Relaxed point defects in ScZn3N3 (P63/mmc)

Each is one defect in a periodic cell, named by the atoms that it adds and removes. Nearby atoms may have rearranged, and its site needn't be the most stable one. Unless it was free, the lattice is the bulk crystal's, which may come from another functional.

Sc in place of one N atom (N53Sc19Zn54, charge +1, atomic moments summing to 0.7 μB), loosely relaxed in r2SCAN:
126
Lattice="9.9057 0 0 4.9529 8.5786 0 0 0 16.8888" pbc="T T T"
Sc 4.94 2.88 0.016
Sc 13.201 5.727 0.006
Sc 6.58 5.753 0.042
N 4.945 0.949 1.231
N 8.238 0.86 1.217
N 9.887 3.802 1.154
N 4.9 6.631 1.178
N 8.314 6.631 1.199
N 11.468 6.609 1.196
N 1.627 0.846 1.257
N 3.273 3.804 1.258
N 6.596 3.811 1.256
Zn 3.28 1.943 2.177
Zn 6.616 1.92 2.178
Zn 9.883 2.056 2.184
Zn 11.496 4.727 2.194
Zn 4.932 4.835 2.217
Zn 8.28 4.761 2.204
Zn 9.943 7.599 2.166
Zn 12.499 7.818 2.287
Zn 7.506 7.943 2.41
Sc 5.031 8.019 2.745
N 13.328 7.754 4.14
Zn 4.953 1.004 4.23
N 3.196 1.878 4.228
N 6.711 1.874 4.228
Zn 3.29 3.809 4.218
Zn 6.609 3.808 4.203
N 8.308 4.712 4.235
N 11.497 4.718 4.231
N 4.949 4.758 4.237
N 9.929 7.644 4.227
N 6.547 7.757 4.19
Zn 8.616 1.298 4.295
Zn 9.897 3.542 4.292
Zn 1.298 1.301 4.35
Zn 8.278 6.623 4.417
Zn 11.595 6.647 4.377
Zn 4.972 6.57 4.881
Zn 3.289 1.9 6.281
Zn 6.619 1.902 6.275
Zn 9.891 1.948 6.337
Zn 4.954 4.547 6.304
Zn 8.279 4.711 6.279
Zn 11.524 4.717 6.279
Zn 9.924 7.685 6.294
Zn 6.706 7.787 6.294
Zn 13.128 7.777 6.294
N 4.951 6.695 7.05
N 4.952 0.974 7.212
N 3.284 3.799 7.213
N 6.616 3.801 7.218
N 8.259 6.692 7.163
N 11.563 6.686 7.155
N 1.667 0.982 7.304
N 8.233 0.979 7.293
N 9.901 3.837 7.3
Sc 6.619 5.734 8.419
Sc 13.198 5.728 8.419
Sc 3.31 0.025 8.502
Sc 6.602 0.024 8.502
Sc 9.909 0.037 8.48
Sc 4.959 2.841 8.503
Sc 8.251 2.873 8.493
Sc 11.563 2.873 8.489
Sc 9.901 5.73 8.454
N 3.319 1.923 9.732
N 6.597 1.919 9.732
N 9.908 1.916 9.722
N 4.958 4.792 9.66
N 8.247 4.796 9.692
N 11.572 4.796 9.69
N 6.602 7.628 9.684
N 9.91 7.64 9.704
N 13.214 7.626 9.682
Zn 1.653 0.954 10.631
Zn 8.256 0.95 10.633
Zn 6.6 3.849 10.633
Zn 9.908 3.841 10.625
Zn 3.309 3.851 10.63
Zn 4.952 6.672 10.615
Zn 8.25 6.677 10.625
Zn 11.562 6.675 10.624
Zn 4.955 0.953 10.655
N 1.654 0.953 12.646
N 8.258 0.953 12.646
Zn 3.303 1.911 12.635
Zn 6.608 1.91 12.646
Zn 9.909 1.909 12.628
N 9.91 3.814 12.646
N 4.956 6.671 12.646
N 8.257 6.673 12.645
N 11.559 6.673 12.643
N 4.955 0.956 12.66
N 3.307 3.816 12.66
N 6.607 3.815 12.664
Zn 4.957 4.764 12.658
Zn 8.258 4.765 12.657
Zn 11.561 4.766 12.658
Zn 6.605 7.623 12.655
Zn 9.908 7.624 12.67
Zn 13.211 7.622 12.661
Zn 1.641 0.958 14.653
Zn 4.934 0.999 14.655
Zn 8.253 0.966 14.652
Zn 3.305 3.819 14.694
Zn 6.59 3.831 14.703
Zn 9.897 3.805 14.67
Zn 4.946 6.635 14.675
Zn 8.225 6.641 14.668
Zn 11.559 6.65 14.667
N 3.289 1.902 15.62
N 6.594 1.906 15.616
N 9.9 1.891 15.607
N 11.549 4.749 15.604
N 4.944 4.762 15.645
N 8.243 4.754 15.614
N 6.6 7.617 15.594
N 9.891 7.634 15.573
N 13.19 7.62 15.584
Sc 6.566 0.025 16.746
Sc 3.297 0.008 16.756
Sc 8.241 2.88 16.847
Sc 11.549 2.875 16.84
Sc 9.891 5.704 16.832
Sc 14.834 8.565 16.777

Sc in place of one N atom (N53Sc19Zn54, charge -1, atomic moments summing to 0.6 μB), loosely relaxed in r2SCAN:
126
Lattice="9.9057 0 0 4.9529 8.5786 0 0 0 16.8888" pbc="T T T"
Sc 6.647 5.74 0.001
N 1.701 0.966 1.098
N 9.944 3.838 1.102
N 4.948 0.966 1.209
N 8.297 0.983 1.166
N 3.33 3.819 1.222
N 6.631 3.844 1.199
N 11.557 6.649 1.194
N 5.004 6.675 1.182
N 8.28 6.682 1.222
Zn 6.619 1.937 2.031
Zn 13.246 7.621 1.968
Zn 3.215 1.939 2.132
Zn 10.069 1.991 2.102
Zn 11.553 4.634 2.118
Zn 9.903 7.632 2.102
Zn 4.996 4.8 2.173
Zn 8.325 4.751 2.187
Zn 6.63 7.686 2.186
Zn 11.509 6.415 3.895
N 13.098 7.584 3.89
Zn 4.745 1.027 3.989
Sc 8.512 1.061 4.024
N 6.553 1.827 3.992
Zn 1.306 1.148 4.227
N 3.12 1.919 4.22
Zn 9.906 3.394 4.234
Zn 3.348 3.829 4.237
Zn 6.641 3.764 4.241
N 11.482 4.576 4.219
N 8.348 4.693 4.216
N 4.995 4.794 4.214
N 9.939 7.631 4.202
N 6.594 7.725 4.216
Zn 8.222 6.643 4.256
Zn 4.912 6.742 4.252
Zn 11.577 8.503 5.064
Zn 3.299 1.889 6.269
Zn 9.909 1.908 6.296
Zn 8.342 4.713 6.265
Zn 4.984 4.786 6.268
Zn 11.536 4.789 6.263
Zn 6.605 7.729 6.265
Zn 6.768 1.916 6.4
Zn 9.828 7.584 6.398
Zn 13.349 7.804 6.435
N 3.326 3.83 7.193
N 6.637 3.816 7.189
N 4.978 6.7 7.199
N 8.252 6.673 7.216
N 1.696 0.98 7.318
N 4.937 0.979 7.27
N 9.949 3.846 7.318
N 11.567 6.646 7.293
N 8.371 1.036 7.547
Sc 4.98 2.869 8.448
Sc 3.319 5.743 8.446
Sc 6.653 5.753 8.426
Sc 3.318 0.048 8.514
Sc 6.633 0.018 8.528
Sc 1.69 2.891 8.464
Sc 9.951 5.714 8.514
Sc 0.057 0.075 8.575
Sc 8.333 2.883 8.561
N 3.345 1.942 9.74
N 4.996 4.792 9.688
N 11.607 4.789 9.744
N 6.624 1.941 9.762
N 9.971 1.947 9.82
N 8.288 4.807 9.761
N 6.653 7.643 9.759
N 13.243 7.635 9.763
N 9.951 7.659 9.757
Zn 3.359 3.847 10.622
Zn 6.618 3.854 10.634
Zn 4.992 6.664 10.631
Zn 8.294 6.699 10.643
Zn 1.715 1.001 10.674
Zn 4.985 1 10.656
Zn 8.265 0.968 10.676
Zn 9.972 3.847 10.672
Zn 11.607 6.68 10.655
N 3.345 3.839 12.645
Zn 8.289 4.793 12.649
Zn 6.642 7.644 12.644
N 1.692 0.975 12.679
N 4.992 0.979 12.674
N 8.29 0.976 12.689
Zn 3.342 1.934 12.666
Zn 6.64 1.936 12.668
Zn 9.942 1.93 12.663
N 6.641 3.84 12.674
N 9.944 3.84 12.681
Zn 4.993 4.791 12.658
Zn 11.598 4.789 12.667
N 4.993 6.694 12.67
N 8.295 6.698 12.674
N 11.597 6.696 12.674
Zn 9.944 7.65 12.657
Zn 13.249 7.645 12.665
Zn 1.695 0.947 14.671
Zn 4.979 0.98 14.682
Zn 8.284 0.968 14.695
Zn 3.358 3.839 14.656
Zn 6.634 3.844 14.698
Zn 9.921 3.851 14.676
Zn 4.998 6.678 14.694
Zn 8.283 6.685 14.686
Zn 11.59 6.684 14.682
N 3.343 1.935 15.579
N 6.627 1.926 15.614
N 9.947 1.928 15.574
N 4.98 4.779 15.616
N 8.284 4.791 15.601
N 11.606 4.782 15.576
N 6.643 7.638 15.599
N 9.943 7.648 15.594
N 13.238 7.634 15.61
Sc 0.045 0.023 16.834
Sc 3.327 0.019 16.842
Sc 6.619 0.012 16.813
Sc 1.68 2.868 16.76
Sc 8.298 2.879 16.845
Sc 3.33 5.708 16.843
Sc 9.941 5.728 16.845
Sc 4.964 2.888 16.854

Sc in place of one N atom (N53Sc19Zn54, charge -3, atomic moments summing to 0.7 μB), loosely relaxed in r2SCAN:
126
Lattice="9.9057 0 0 4.9529 8.5786 0 0 0 16.8888" pbc="T T T"
Sc 8.292 2.633 0.003
Sc 4.938 2.643 0.131
N 9.866 3.686 0.764
N 1.622 0.67 0.943
N 8.252 0.639 1.074
N 8.326 6.475 1.133
N 5.049 0.759 1.19
N 3.328 3.701 1.208
N 6.616 3.664 1.239
N 4.938 6.518 1.158
N 11.529 6.482 1.171
Zn 6.775 7.295 1.928
Zn 13.057 7.329 2.097
Zn 6.776 1.731 2.219
Zn 8.264 4.649 2.164
Zn 4.959 4.687 2.184
Zn 11.578 4.704 2.17
Zn 9.886 7.511 2.174
Sc 9.964 0.515 2.423
Zn 2.524 2.156 2.44
Zn 9.99 2.987 2.735
N 6.426 8.111 3.635
Zn 4.882 1.17 4.091
Zn 9.913 4.908 4.063
N 13.392 8.079 4.059
Zn 6.66 3.984 4.23
N 4.961 4.94 4.23
N 9.847 7.809 4.217
Zn 8.563 1.655 4.276
N 6.619 2.055 4.28
Zn 3.24 4.043 4.32
Zn 5.061 6.857 4.301
Zn 11.688 7.187 4.319
N 3.241 2.111 4.374
Zn 7.954 7.194 4.427
Zn 1.383 1.368 4.55
N 8.064 5.259 4.481
N 11.732 5.291 4.572
Zn 6.588 1.912 6.281
Zn 4.979 4.798 6.281
Zn 9.87 7.67 6.29
Zn 13.293 7.763 6.251
Zn 3.31 1.922 6.353
Zn 9.884 1.995 6.352
Zn 8.264 4.819 6.361
Zn 11.523 4.808 6.412
Zn 6.61 7.7 6.418
N 4.946 6.712 7.242
N 4.955 0.972 7.258
N 8.243 0.98 7.303
N 3.316 3.839 7.289
N 6.594 3.828 7.265
N 9.894 3.848 7.337
N 11.555 6.749 7.302
N 1.666 0.98 7.414
N 8.277 6.698 7.394
Sc 3.313 0.012 8.538
Sc 6.609 0.008 8.48
Sc 9.915 0.045 8.527
Sc 4.957 2.894 8.49
Sc 8.248 2.881 8.499
Sc 11.561 2.875 8.526
Sc 6.618 5.737 8.514
Sc 9.901 5.758 8.524
Sc 13.209 5.759 8.467
N 6.606 1.923 9.747
N 4.958 4.775 9.738
N 13.215 7.632 9.743
N 3.322 1.923 9.776
N 9.903 1.918 9.768
N 8.249 4.769 9.764
N 11.57 4.778 9.757
N 6.601 7.625 9.769
N 9.92 7.642 9.779
Zn 8.247 0.945 10.64
Zn 4.944 6.658 10.635
Zn 11.573 6.662 10.647
Zn 1.657 0.948 10.657
Zn 4.973 0.952 10.653
Zn 3.302 3.824 10.658
Zn 6.609 3.809 10.662
Zn 9.903 3.816 10.671
Zn 8.258 6.661 10.665
N 8.274 0.87 12.637
Zn 3.329 1.832 12.645
N 4.963 6.576 12.633
N 8.27 6.605 12.649
N 11.571 6.589 12.64
N 1.675 0.877 12.652
N 4.977 0.882 12.663
Zn 6.627 1.831 12.655
Zn 9.925 1.829 12.687
N 3.31 3.733 12.676
N 6.616 3.734 12.67
N 9.91 3.737 12.669
Zn 4.961 4.665 12.658
Zn 8.26 4.696 12.733
Zn 11.565 4.68 12.729
Zn 6.606 7.544 12.673
Zn 13.222 7.54 12.673
Zn 9.927 7.554 12.672
Zn 8.212 0.827 14.649
Zn 4.952 6.451 14.634
Zn 1.714 0.826 14.659
Zn 4.966 0.842 14.684
Zn 3.334 3.631 14.714
Zn 6.584 3.612 14.707
Zn 9.889 3.666 14.702
Zn 11.562 6.542 14.66
Zn 8.261 6.565 14.667
N 9.902 1.717 15.484
N 8.215 4.633 15.507
N 11.593 4.626 15.515
N 6.606 7.44 15.495
N 13.219 7.441 15.495
N 9.917 7.494 15.534
N 6.601 1.744 15.583
N 3.339 1.755 15.595
N 4.966 4.596 15.606
Sc 4.966 8.353 16.599
Sc 1.566 2.657 16.849
Sc 3.303 5.512 16.809
Sc 6.616 5.49 16.763
Sc 9.897 5.553 16.778
Sc 11.556 8.435 16.817
Sc 8.298 8.498 16.846

Sc in place of one N atom (N53Sc19Zn54, charge -5, atomic moments summing to 0.7 μB), loosely relaxed in r2SCAN:
126
Lattice="9.9057 0 0 4.9529 8.5786 0 0 0 16.8888" pbc="T T T"
Sc 4.953 2.662 0.147
N 9.879 3.691 0.728
N 1.636 0.692 0.863
N 8.282 0.703 0.892
N 4.961 6.506 1.055
N 8.329 6.487 1.104
N 11.534 6.485 1.099
N 5.081 0.762 1.186
N 3.348 3.722 1.191
N 6.618 3.682 1.219
Zn 6.75 7.302 1.868
Zn 13.094 7.324 1.92
Zn 6.805 1.717 2.211
Zn 4.952 4.749 2.206
Zn 8.252 4.654 2.153
Zn 11.603 4.749 2.171
Zn 9.924 7.509 2.188
Sc 9.938 0.546 2.394
Zn 2.492 2.216 2.475
Zn 10 3.053 2.736
N 6.434 8.142 3.522
N 13.336 8.264 3.577
Zn 9.906 5.061 4.009
Zn 4.883 1.134 4.103
Zn 8.534 1.712 4.227
N 4.932 5.08 4.223
N 9.89 7.761 4.225
N 6.582 2.116 4.291
Zn 3.255 4.083 4.347
Zn 6.603 4.053 4.255
N 3.249 2.127 4.389
Zn 7.89 7.219 4.441
Zn 11.895 7.274 4.436
N 8.054 5.279 4.516
Zn 4.928 7.103 4.462
Zn 1.397 1.293 4.572
N 11.727 5.339 4.58
Zn 6.604 1.879 6.283
Zn 4.96 4.876 6.294
Zn 9.896 7.626 6.284
Zn 3.304 1.914 6.365
Zn 9.844 1.915 6.354
Zn 8.262 4.804 6.38
Zn 11.516 4.806 6.416
Zn 6.462 7.693 6.408
Zn 13.343 7.664 6.411
N 4.953 0.947 7.263
N 3.314 3.825 7.307
N 6.586 3.812 7.285
N 9.892 3.816 7.347
N 8.241 0.957 7.391
N 8.273 6.679 7.413
N 11.529 6.688 7.422
N 1.656 0.966 7.46
N 4.952 6.636 7.521
Sc 11.546 2.847 8.533
Sc 4.959 2.88 8.486
Sc 8.246 2.856 8.514
Sc 6.609 5.723 8.544
Sc 9.898 5.734 8.548
Sc 13.199 5.715 8.55
Sc 8.253 8.556 8.522
Sc 11.554 8.556 8.509
Sc 0.005 0.009 8.604
N 3.321 1.9 9.782
N 6.6 1.902 9.767
N 9.905 1.903 9.811
N 4.958 4.716 9.808
N 8.253 4.741 9.801
N 11.558 4.74 9.81
N 6.616 7.61 9.823
N 9.908 7.624 9.807
N 13.199 7.614 9.817
Zn 4.963 0.942 10.642
Zn 1.672 0.939 10.668
Zn 8.239 0.942 10.658
Zn 3.298 3.775 10.672
Zn 6.618 3.779 10.672
Zn 9.898 3.793 10.683
Zn 4.951 6.62 10.651
Zn 8.263 6.645 10.674
Zn 11.548 6.646 10.668
N 8.271 0.855 12.644
Zn 3.323 1.806 12.641
Zn 4.959 4.648 12.64
N 4.96 6.558 12.639
N 11.565 6.57 12.649
N 1.674 0.853 12.657
N 4.973 0.862 12.65
Zn 6.621 1.81 12.654
Zn 9.926 1.809 12.719
N 3.311 3.707 12.684
N 6.614 3.713 12.675
N 9.911 3.717 12.673
Zn 8.26 4.673 12.738
Zn 11.567 4.659 12.721
N 8.27 6.581 12.652
Zn 6.607 7.52 12.675
Zn 9.921 7.535 12.674
Zn 13.217 7.523 12.672
Zn 8.217 0.828 14.643
Zn 4.96 6.451 14.628
Zn 1.74 0.82 14.659
Zn 4.962 0.853 14.666
Zn 3.351 3.616 14.705
Zn 6.588 3.617 14.697
Zn 9.917 3.673 14.696
Zn 11.562 6.536 14.654
Zn 8.271 6.563 14.662
N 9.923 1.732 15.424
N 13.224 7.44 15.447
N 6.595 1.756 15.545
N 8.228 4.638 15.474
N 11.61 4.626 15.484
N 6.618 7.44 15.456
N 9.924 7.502 15.502
N 3.358 1.761 15.585
N 4.975 4.589 15.578
Sc 4.97 8.385 16.569
Sc 6.614 5.501 16.744
Sc 8.304 2.646 16.848
Sc 1.581 2.653 16.848
Sc 3.311 5.5 16.762
Sc 9.905 5.56 16.769
Sc 8.317 8.507 16.846
Sc 11.563 8.458 16.767

Sc in place of one Zn atom (N54Sc19Zn53, charge +1), loosely relaxed in r2SCAN:
126
Lattice="9.9057 0 0 4.9529 8.5786 0 0 0 16.8888" pbc="T T T"
Sc 4.948 2.866 0.002
Sc 3.305 5.714 0.002
Sc 6.598 5.716 0.002
N 1.63 0.968 1.249
N 4.949 0.953 1.25
N 3.301 3.812 1.235
N 6.6 3.809 1.231
N 9.907 3.783 1.248
N 4.949 6.669 1.232
N 8.255 6.671 1.246
N 8.27 0.963 1.255
N 11.555 6.668 1.251
Zn 3.298 1.914 2.183
Zn 6.605 1.911 2.183
Sc 9.902 1.903 2.23
Zn 4.953 4.766 2.182
Zn 8.248 4.761 2.182
Zn 11.562 4.759 2.184
Zn 6.598 7.621 2.181
Zn 9.91 7.628 2.19
Zn 13.213 7.625 2.183
Zn 4.952 0.952 4.226
N 3.3 1.909 4.223
N 6.6 1.91 4.223
Zn 3.305 3.813 4.238
Zn 6.6 3.814 4.237
N 4.952 4.765 4.217
N 8.249 4.764 4.22
N 11.559 4.763 4.223
Zn 4.953 6.668 4.236
Zn 8.256 6.673 4.226
Zn 11.556 6.672 4.226
N 6.6 7.622 4.22
N 9.905 7.624 4.225
N 13.21 7.62 4.223
Zn 1.674 0.938 4.339
Zn 8.226 0.937 4.34
N 9.902 1.905 4.313
Zn 9.905 3.842 4.336
Zn 3.318 1.915 6.278
Zn 6.585 1.917 6.277
Zn 9.904 1.906 6.324
Zn 4.953 4.765 6.271
Zn 8.237 4.775 6.277
Zn 11.574 4.774 6.278
Zn 6.603 7.604 6.277
Zn 9.906 7.624 6.268
Zn 13.208 7.604 6.278
N 1.655 0.945 7.197
N 4.95 0.949 7.196
N 8.243 0.946 7.198
N 3.303 3.811 7.201
N 6.599 3.812 7.2
N 9.903 3.82 7.197
N 4.951 6.666 7.199
N 8.252 6.67 7.196
N 11.554 6.669 7.198
Sc 9.905 5.721 8.448
Sc 8.258 8.577 8.447
Sc 11.555 8.578 8.448
Sc 1.655 2.862 8.453
Sc 4.954 2.857 8.457
Sc 8.252 2.862 8.454
Sc 3.303 5.72 8.457
Sc 6.606 5.72 8.456
Sc 4.953 8.574 8.453
N 3.306 1.909 9.695
N 6.608 1.909 9.696
N 9.91 1.909 9.689
N 4.957 4.768 9.696
N 8.257 4.77 9.696
N 11.561 4.77 9.695
N 6.608 7.628 9.695
N 9.909 7.628 9.698
N 13.209 7.628 9.696
Zn 1.652 0.954 10.619
Zn 4.955 0.951 10.625
Zn 8.257 0.954 10.62
Zn 3.3 3.812 10.62
Zn 6.609 3.811 10.62
Zn 9.907 3.813 10.619
Zn 4.954 6.677 10.618
Zn 8.258 6.675 10.626
Zn 11.554 6.675 10.626
Zn 3.302 1.906 12.646
Zn 6.604 1.906 12.646
Zn 4.954 4.766 12.621
Zn 8.256 4.768 12.647
Zn 11.557 4.767 12.647
Zn 6.605 7.625 12.647
Zn 13.207 7.625 12.646
N 1.652 0.954 12.651
N 4.954 0.955 12.67
N 8.256 0.954 12.651
Zn 9.906 1.907 12.651
N 3.303 3.813 12.657
N 6.606 3.814 12.657
N 9.908 3.815 12.652
N 4.954 6.673 12.655
N 8.257 6.674 12.671
N 11.558 6.674 12.671
Zn 9.906 7.626 12.661
Zn 1.656 0.951 14.67
Zn 4.952 0.959 14.698
Zn 8.252 0.952 14.67
Zn 3.321 3.824 14.675
Zn 6.587 3.825 14.672
Zn 9.906 3.818 14.672
Zn 4.954 6.651 14.67
Zn 8.255 6.673 14.699
Zn 11.561 6.669 14.699
N 3.302 1.908 15.634
N 6.609 1.908 15.636
N 9.909 1.908 15.601
N 4.957 4.77 15.628
N 8.259 4.769 15.636
N 11.557 4.766 15.634
N 6.605 7.629 15.635
N 9.911 7.63 15.649
N 13.212 7.631 15.635
Sc 1.687 2.88 16.8
Sc 8.219 2.882 16.793
Sc 4.955 8.536 16.792
Sc 9.908 5.733 16.884
Sc 8.268 8.572 16.881
Sc 11.544 8.569 16.877

One N vacancy (N113Sc38Zn114, charge +1), relaxed in r2SCAN:
265
Lattice="11.5567 8.5786 0 -1.651 14.2977 0 3.3019 0 16.8888" pbc="T T T"
Sc 3.306 5.724 0.005
Sc 6.604 5.717 0.004
Sc 1.653 8.586 0.005
Sc 4.948 8.578 0.005
Sc 8.243 8.571 -0.001
Sc 0.003 11.435 0.006
Sc 3.308 11.437 0.005
Sc 6.599 11.438 0.006
Sc 4.958 14.299 0.003
Sc 8.252 14.3 0.004
Sc 3.308 17.16 0.004
Sc 6.604 17.156 0.005
Sc 9.904 17.16 0.002
Sc 8.255 20.013 0.004
N 3.302 3.812 1.249
N 8.259 12.388 1.25
N 9.907 20.973 1.249
N 0.002 3.792 1.26
N 1.647 6.662 1.256
N 4.953 6.674 1.256
N 8.263 6.679 1.257
N 0.003 9.532 1.255
N 3.302 9.532 1.26
N 6.615 9.531 1.256
N 9.925 9.54 1.26
N 1.647 12.402 1.256
N 4.952 12.39 1.257
N 6.602 15.249 1.258
N 9.911 15.241 1.256
N -0.016 15.261 1.26
N 3.293 15.255 1.256
N 4.957 18.113 1.258
N 8.259 18.107 1.257
Zn 11.558 10.484 2.066
Zn 1.642 4.745 2.184
Zn 4.956 4.765 2.184
Zn 0.002 7.626 2.187
Zn 3.29 7.619 2.187
Zn 6.604 7.624 2.187
Zn 9.915 7.642 2.185
Zn 1.654 10.501 2.187
Zn 4.959 10.476 2.188
Zn 8.275 10.479 2.185
Zn 6.605 13.337 2.184
Zn 9.921 13.33 2.184
Zn -0.008 13.364 2.185
Zn 3.301 13.351 2.187
Zn 1.63 16.204 2.184
Zn 4.944 16.201 2.186
Zn 8.262 16.193 2.185
Zn 6.614 19.069 2.186
Zn 9.91 19.065 2.183
Zn 1.383 1.109 4.225
N 3.164 1.9 4.222
Zn 3.313 3.819 4.222
N 1.575 4.649 4.222
N 4.954 4.781 4.222
Zn 1.621 6.583 4.221
Zn 4.956 6.702 4.221
Zn 8.323 6.736 4.221
N -0.006 7.602 4.222
N 3.258 7.602 4.222
N 6.627 7.635 4.222
N 9.97 7.753 4.222
Zn 0.023 9.516 4.224
Zn 3.301 9.533 4.223
Zn 6.693 9.554 4.221
Zn 10.178 9.689 4.219
N 1.651 10.534 4.221
N 4.993 10.461 4.222
N 8.396 10.475 4.221
Zn 11.559 12.08 4.222
Zn 4.931 12.381 4.22
Zn 8.253 12.397 4.22
Zn 1.589 12.462 4.222
N 9.988 13.23 4.221
N 6.598 13.337 4.221
N 3.287 13.362 4.221
N -0.063 13.47 4.222
Zn 9.923 15.165 4.224
Zn 3.219 15.28 4.224
Zn 6.564 15.258 4.219
N 4.903 16.224 4.222
N 8.267 16.153 4.222
Zn 4.982 18.145 4.221
Zn 8.269 18.073 4.224
N 6.646 19.105 4.223
N 9.918 19.059 4.222
Zn 9.905 20.961 4.225
Zn 3.281 1.909 6.259
Zn 1.645 4.747 6.26
Zn 4.957 4.768 6.261
Zn 3.295 7.619 6.257
Zn 6.61 7.627 6.257
Zn 9.919 7.645 6.26
Zn 1.654 10.493 6.256
Zn 4.963 10.483 6.255
Zn 8.275 10.49 6.258
Zn 3.301 13.35 6.255
Zn 9.92 13.322 6.259
Zn -0.006 13.36 6.259
Zn 6.603 13.351 6.259
Zn 4.942 16.213 6.257
Zn 8.261 16.189 6.258
Zn 11.559 16.196 6.257
Zn 6.617 19.073 6.26
Zn 9.91 19.059 6.261
Zn 11.556 10.484 6.379
N 1.635 0.964 7.183
N 3.302 3.813 7.196
N 1.648 6.663 7.188
N 4.955 6.675 7.188
N 8.266 6.681 7.187
N 3.304 9.533 7.183
N 6.616 9.534 7.186
N 9.924 9.543 7.185
N 1.648 12.401 7.186
N 4.953 12.392 7.187
N 8.258 12.392 7.195
N 11.559 12.371 7.185
N 9.91 15.239 7.187
N 3.293 15.256 7.187
N 6.6 15.253 7.186
N 4.957 18.117 7.187
N 8.259 18.106 7.186
N 11.561 18.108 7.187
N 9.91 20.973 7.194
Sc 4.958 2.863 8.441
Sc 3.307 5.726 8.439
Sc 6.605 5.719 8.441
Sc 1.653 8.585 8.438
Sc 4.95 8.579 8.437
Sc 8.245 8.574 8.445
Sc 3.308 11.437 8.436
Sc 6.601 11.44 8.438
Sc 1.666 14.292 8.446
Sc 4.958 14.3 8.44
Sc 8.253 14.3 8.441
Sc 11.558 14.313 8.446
Sc 6.605 17.158 8.439
Sc 9.905 17.16 8.44
Sc 8.257 20.015 8.44
Sc 11.562 20.013 8.437
Sc 1.671 2.873 8.483
Sc 11.56 8.556 8.482
Sc 9.887 11.45 8.483
N 3.305 1.911 9.692
N 1.653 4.77 9.693
N 4.956 4.773 9.692
N 8.256 4.769 9.69
N 3.303 7.63 9.691
N 6.609 7.63 9.688
N 9.91 7.626 9.694
N 1.654 10.486 9.689
N 4.954 10.486 9.689
N 8.257 10.485 9.694
N 11.559 10.486 9.707
N 3.302 13.347 9.687
N 6.603 13.345 9.693
N 9.905 13.345 9.694
N 4.955 16.206 9.691
N 8.256 16.206 9.691
N 11.558 16.203 9.688
N 9.908 19.064 9.691
N 11.56 21.924 9.693
Zn 3.314 3.828 10.631
Zn 6.603 3.816 10.624
Zn 1.653 6.684 10.627
Zn 4.952 6.682 10.626
Zn 8.255 6.67 10.627
Zn 3.304 9.538 10.625
Zn 6.602 9.529 10.628
Zn 9.907 9.528 10.633
Zn 13.217 9.533 10.631
Zn 1.66 12.388 10.624
Zn 4.956 12.387 10.626
Zn 8.245 12.394 10.634
Zn 11.559 12.398 10.632
Zn 3.31 15.255 10.625
Zn 6.604 15.251 10.626
Zn 9.902 15.257 10.627
Zn 8.252 18.113 10.625
Zn 11.557 18.116 10.624
Zn 9.913 20.958 10.632
Zn 3.306 1.913 12.666
N 3.306 3.819 12.665
N 6.608 3.817 12.665
Zn 4.959 4.773 12.669
Zn 8.259 4.772 12.666
N 4.956 6.678 12.666
N 8.258 6.677 12.667
Zn 3.303 7.628 12.668
Zn 6.607 7.631 12.669
Zn 9.911 7.626 12.666
N 3.301 9.533 12.667
N 6.603 9.536 12.666
N 9.908 9.533 12.671
N 13.213 9.533 12.667
Zn 1.648 10.484 12.665
Zn 4.95 10.488 12.667
Zn 8.256 10.485 12.667
Zn 11.56 10.486 12.662
N 1.654 12.391 12.663
N 4.952 12.393 12.666
N 8.254 12.391 12.669
N 11.558 12.393 12.669
Zn 3.302 13.35 12.665
Zn 6.602 13.346 12.67
Zn 9.904 13.345 12.664
Zn 13.209 13.348 12.667
N 3.306 15.255 12.662
N 6.605 15.251 12.667
N 9.906 15.251 12.665
N 13.209 15.253 12.666
Zn 4.957 16.209 12.667
Zn 8.255 16.205 12.668
Zn 11.556 16.203 12.667
N 8.255 18.111 12.666
N 11.556 18.109 12.665
Zn 9.905 19.062 12.667
N 9.91 20.969 12.668
Zn 11.561 21.925 12.663
Zn 3.303 3.814 14.703
Zn 6.615 3.822 14.701
Zn 4.953 6.679 14.706
Zn 8.253 6.681 14.707
Zn 11.556 6.671 14.708
Zn 3.299 9.534 14.707
Zn 6.603 9.539 14.707
Zn 9.905 9.534 14.708
Zn 13.209 9.524 14.703
Zn 1.655 12.375 14.7
Zn 4.958 12.387 14.705
Zn 8.259 12.391 14.708
Zn 11.549 12.391 14.703
Zn 3.308 15.247 14.701
Zn 6.611 15.254 14.707
Zn 9.909 15.253 14.706
Zn 13.203 15.253 14.706
Zn 8.255 18.116 14.706
Zn 11.552 18.112 14.706
N 3.305 1.906 15.627
N 4.954 4.768 15.639
N 8.257 4.771 15.64
N 3.302 7.624 15.644
N 6.604 7.629 15.641
N 9.909 7.629 15.645
N 13.211 7.623 15.64
N 4.953 10.486 15.642
N 8.255 10.486 15.642
N 11.559 10.484 15.642
N 3.304 13.344 15.639
N 6.602 13.347 15.645
N 9.906 13.345 15.641
N 13.207 13.344 15.64
N 4.955 16.207 15.639
N 8.257 16.205 15.641
N 11.557 16.205 15.641
N 9.905 19.065 15.642
N 13.208 19.061 15.64
Sc 4.974 2.871 16.851
Sc 3.304 5.734 16.887
Sc 13.189 11.449 16.852
Sc 1.654 14.274 16.851
Sc 4.968 14.292 16.886
